Relaxed structures: Fm-3m LiBr(100) on F-43m CuCl(100)

2 cells of LiBr(100) on 2 of CuCl(100), with [010] along [001]; the film is strained by −2.1% and −2.1% in the plane and +1.7% along its normal. The learned potential PET-MAD placed the film on the substrate, for up to three pairs of terminations. DFT then relaxed up to 6 Å on each side of the interface, with the rest of the substrate held and the rest of the film rigid, and the same atoms of each slab alone.

The interface (14 Br, 18 Cl, 18 Cu and 14 Li atoms), relaxed in r2SCAN+rVV10:
64
Lattice="3.7683 3.7683 0 -3.7683 3.7683 0 0 0 53.76" pbc="T T F"
Cl 0.422 5.657 6.548
Cl -0.04 1.899 6.794
Cu -1.694 5.67 6.761
Cu 3.594 3.607 7.956
Cu -0.208 3.972 7.97
Cl -1.949 3.753 9.42
Cl 1.825 3.786 9.402
Cu -1.869 1.872 10.739
Cu 1.898 1.898 10.698
Cl 0 1.884 12.056
Cl 0 5.652 12.056
Cu 0 0 13.388
Cu 0 3.768 13.388
Cl -1.884 3.768 14.72
Cl 1.884 3.768 14.72
Cu -1.884 1.884 16.052
Cu 1.884 1.884 16.052
Cl 0 1.884 17.385
Cl 0 5.652 17.385
Cu 0 0 18.717
Cu 0 3.768 18.717
Cl -1.884 3.768 20.049
Cl 1.884 3.768 20.049
Cu -1.884 1.884 21.382
Cu 1.884 1.884 21.382
Cl 0 1.884 22.714
Cl 0 5.652 22.714
Cu 0.37 3.767 23.993
Cu 3.4 3.767 24.004
Cl -1.898 3.769 25.094
Cl 1.876 3.77 25.639
Cu -1.657 2.278 26.763
Cu -1.656 5.263 26.761
Cl 0.143 1.669 28.047
Cl 0.142 5.871 28.047
Cu -0.37 3.771 28.386
Li 0.182 1.802 30.699
Br -1.659 3.769 30.651
Br 2.022 3.771 30.711
Li 0.181 5.738 30.701
Br 0.189 1.873 33.449
Li 2.05 3.772 33.363
Br 0.189 5.672 33.449
Li -1.672 3.772 33.491
Li 0.187 1.886 36.207
Br -1.697 3.77 36.207
Br 2.072 3.77 36.207
Li 0.187 5.654 36.207
Br 0.187 1.886 38.972
Li -1.697 3.77 38.972
Li 2.072 3.77 38.972
Br 0.187 5.654 38.972
Li 0.187 1.886 41.738
Br -1.697 3.77 41.738
Br 2.072 3.77 41.738
Li 0.187 5.654 41.738
Br 0.194 1.883 44.455
Li -1.684 3.775 44.549
Li 2.085 3.775 44.549
Br 0.194 5.651 44.455
Li 0.185 1.886 47.028
Li 0.185 5.654 47.028
Br -1.699 3.765 47.281
Br 2.069 3.765 47.281

The strained slab of Fm-3m LiBr(100) alone (14 Br and 14 Li atoms), relaxed in r2SCAN+rVV10:
28
Lattice="3.7683 3.7683 0 -3.7683 3.7683 0 0 0 30.24" pbc="T T F"
Br -1.712 3.757 6.805
Br 2.054 3.756 6.807
Li 0.169 1.888 7.069
Li 0.165 5.63 7.063
Li -1.715 3.758 9.535
Li 2.059 3.76 9.522
Br 0.175 1.873 9.644
Br 0.174 5.64 9.639
Li 0.172 1.875 12.361
Br -1.712 3.759 12.361
Br 2.056 3.759 12.361
Li 0.172 5.643 12.361
Br 0.172 1.875 15.127
Li -1.712 3.759 15.127
Li 2.056 3.759 15.127
Br 0.172 5.643 15.127
Li 0.172 1.875 17.893
Br -1.712 3.759 17.893
Br 2.056 3.759 17.893
Li 0.172 5.643 17.893
Br 0.179 1.872 20.61
Br 0.179 5.64 20.61
Li -1.699 3.764 20.704
Li 2.069 3.764 20.704
Li 0.17 1.875 23.183
Li 0.17 5.644 23.183
Br -1.715 3.755 23.435
Br 2.053 3.755 23.435

The interface (14 Br, 18 Cl, 18 Cu and 14 Li atoms), relaxed in r2SCAN+rVV10:
64
Lattice="3.7683 3.7683 0 -3.7683 3.7683 0 0 0 57.6" pbc="T T F"
Cl -0.596 1.895 7.203
Cu -0.149 0.659 8.947
Cu -0.17 3.131 8.959
Cl 1.725 3.617 10.053
Cl -2.046 3.944 10.068
Cu -1.687 1.894 10.891
Cu 1.918 1.921 11.721
Cl 0.16 5.652 12.64
Cl -0.129 1.885 12.654
Cu 0 0 13.956
Cu 0 3.768 13.956
Cl -1.884 3.768 15.288
Cl 1.884 3.768 15.288
Cu -1.884 1.884 16.62
Cu 1.884 1.884 16.62
Cl 0 1.884 17.953
Cl 0 5.652 17.953
Cu 0 0 19.285
Cu 0 3.768 19.285
Cl -1.884 3.768 20.617
Cl 1.884 3.768 20.617
Cu -1.884 1.884 21.95
Cu 1.884 1.884 21.95
Cl 0 1.884 23.282
Cl 0 5.652 23.282
Cu 0 0 24.614
Cu 0 3.768 24.614
Cl -1.883 3.699 25.93
Cl 1.886 3.947 25.923
Cu 1.877 1.983 26.939
Cu -1.875 2.09 27.645
Cl 0.157 1.651 28.504
Cl -0.145 5.419 28.495
Cu -3.098 3.144 29.814
Cu -0.651 3.179 29.789
Cl -1.879 4.201 31.246
Br 0.004 2.114 33.783
Br 0.005 5.884 33.779
Li -1.879 3.973 33.929
Li 1.888 3.997 34.04
Li 0.005 2.116 36.536
Li 0.004 5.885 36.534
Br -1.88 4.001 36.591
Br 1.889 4.001 36.613
Br 0.005 2.116 39.352
Li -1.879 4 39.352
Li 1.889 4 39.352
Br 0.005 5.884 39.352
Li 0.005 2.116 42.118
Br -1.879 4 42.118
Br 1.889 4 42.118
Li 0.005 5.884 42.118
Br 0.005 2.116 44.884
Li -1.879 4 44.884
Li 1.889 4 44.884
Br 0.005 5.884 44.884
Br -1.872 3.998 47.6
Br 1.896 3.998 47.6
Li 0.018 2.121 47.695
Li 0.018 5.89 47.695
Li -1.881 4 50.173
Li 1.887 4 50.173
Br 0.003 2.112 50.426
Br 0.003 5.88 50.426
